Relaxed point defects in InAl2Sb3 (Cmc21)

Each is one defect in a periodic cell, named by the atoms that it adds and removes. Nearby atoms may have rearranged, and its site needn't be the most stable one. Unless it was free, the lattice is the bulk crystal's, which may come from another functional.

One interstitial H atom (Al16HIn8Sb24, charge +1), loosely relaxed in r2SCAN:
49
Lattice="0 7.689 -7.3128 0 7.689 7.3128 13.3064 0 0" pbc="T T T"
Sb 2.343 6.375 -4.599
Sb 10.969 6.389 -4.593
Sb -0.001 9.732 -4.559
Sb 4.331 10.282 -4.616
Sb 8.967 10.28 -4.618
Sb 6.654 6.289 -4.459
H 0.031 11.337 -3.811
In -0.001 5.11 -3.627
Al 4.45 5.059 -3.628
Al 8.864 5.065 -3.629
Al 2.342 8.833 -3.606
Al 10.961 8.845 -3.598
In 6.647 8.985 -3.627
Sb 2.339 1.213 -0.964
Sb 10.973 1.21 -0.961
Sb 4.349 5.055 -0.948
Sb 8.963 5.057 -0.949
Sb 2.335 8.906 -0.938
Sb 10.974 8.905 -0.93
Sb 4.345 12.742 -0.934
Sb 8.97 12.744 -0.935
Sb 6.654 1.378 -0.801
Sb 0.002 5.241 -0.791
Sb 6.655 9.071 -0.804
Sb 0.003 12.937 -0.714
In 0.001 2.528 -0.07
Al 4.42 2.576 0.014
Al 8.892 2.575 0.012
Al 2.259 6.413 -0.005
In 6.655 6.372 0.026
Al 11.053 6.412 -0.003
In 0.002 10.188 0.009
Al 4.427 10.263 0.031
Al 8.883 10.264 0.031
Al 2.279 14.117 0.035
In 6.657 14.061 0.03
Al 11.037 14.118 0.04
Sb 2.406 6.478 2.676
Sb 10.9 6.477 2.679
Sb 4.373 10.281 2.709
Sb 8.936 10.281 2.709
Sb 0.001 10.101 2.844
Sb 6.653 6.233 2.853
Al 4.424 5.051 3.708
Al 8.883 5.051 3.706
In 6.653 8.927 3.69
Al 2.274 8.961 3.665
Al 11.036 8.96 3.667
In 0 5.669 3.829

One interstitial H atom (Al16HIn8Sb24, charge -1), loosely relaxed in r2SCAN:
49
Lattice="0 7.689 -7.3128 0 7.689 7.3128 13.3064 0 0" pbc="T T T"
Sb 2.302 6.458 -4.629
Sb 10.977 6.487 -4.634
Sb 4.322 10.309 -4.646
Sb 6.599 6.297 -4.529
Sb 13.281 10.114 -4.481
Sb 8.955 10.294 -4.522
Al 8.856 5.114 -3.765
In 13.284 5.14 -3.677
Al 2.234 8.953 -3.658
Al 4.387 5.099 -3.646
In 6.606 8.977 -3.641
Al 11.053 8.938 -3.544
Sb 8.748 5.192 -1.116
Sb 2.439 1.184 -0.977
Sb 11.08 1.246 -0.988
Sb 4.285 5.046 -0.956
Sb 2.329 8.935 -0.967
Sb 4.345 12.769 -0.976
Sb 0.029 5.19 -0.851
Sb 11.01 8.662 -0.869
Sb 8.951 12.744 -0.903
Sb 6.65 9.131 -0.811
Sb 13.291 12.91 -0.808
Sb 6.944 1.543 -0.701
In 0.125 2.493 -0.021
Al 4.552 2.538 -0.025
Al 2.22 6.439 -0.006
In 6.526 6.454 0.047
Al 8.98 10.206 -0.021
In 13.245 10.175 -0.024
Al 4.418 10.304 0.021
Al 2.246 14.092 -0.006
Al 11.052 14.137 -0.004
In 6.632 14.189 -0.047
Al 10.97 5.908 0.137
Al 9.469 3.014 0.204
H 10.786 4.083 0.693
Sb 2.297 6.451 2.682
Sb 4.357 10.298 2.71
Sb 8.953 10.29 2.665
Sb 10.96 6.459 2.752
Sb 0.018 10.125 2.818
Sb 6.655 6.312 2.878
Al 4.403 5.101 3.648
Al 11.063 8.975 3.645
Al 8.893 5.09 3.74
In 13.284 5.129 3.67
Al 2.261 8.937 3.657
In 6.666 9.011 3.799

One interstitial H atom (Al16HIn8Sb24, atomic moments summing to 0.4 μB), loosely relaxed in r2SCAN:
49
Lattice="0 7.689 -7.3128 0 7.689 7.3128 13.3064 0 0" pbc="T T T"
Sb 2.362 6.371 -4.575
Sb 10.945 6.366 -4.577
Sb 0.006 9.536 -4.63
Sb 4.326 10.296 -4.602
Sb 8.99 10.294 -4.606
Sb 6.656 6.307 -4.447
In 0 5.126 -3.592
Al 4.459 5.056 -3.622
Al 8.85 5.059 -3.618
Al 2.334 8.831 -3.607
Al 10.98 8.826 -3.609
In 6.657 9.008 -3.627
Sb 2.357 1.209 -0.974
Sb 10.96 1.208 -0.971
Sb 4.349 5.063 -0.94
Sb 8.962 5.066 -0.936
Sb 2.315 8.911 -0.935
Sb 10.996 8.912 -0.936
Sb 4.336 12.746 -0.926
Sb 8.977 12.746 -0.934
Sb 6.657 1.386 -0.788
Sb 6.656 9.072 -0.796
Sb 0.002 5.214 -0.741
Sb 0.003 12.988 -0.736
In 0.005 2.466 -0.059
Al 4.417 2.584 0.025
Al 8.9 2.582 0.023
Al 2.258 6.422 0.025
Al 11.055 6.427 0.026
In 0.002 10.255 0.013
Al 4.419 10.261 0.027
Al 8.894 10.261 0.029
In 6.658 14.058 0.037
In 6.654 6.372 0.05
Al 2.268 14.127 0.06
Al 11.046 14.126 0.058
Sb 2.393 6.512 2.695
Sb 10.913 6.523 2.695
Sb 4.379 10.285 2.708
Sb 8.925 10.286 2.708
Sb 6.655 6.226 2.877
Sb 0.002 10.118 2.856
H 13.287 3.701 3.24
Al 4.4 5.078 3.707
Al 8.913 5.078 3.701
In 6.651 8.922 3.696
Al 2.28 8.968 3.662
Al 11.026 8.976 3.664
In 13.302 5.491 3.76
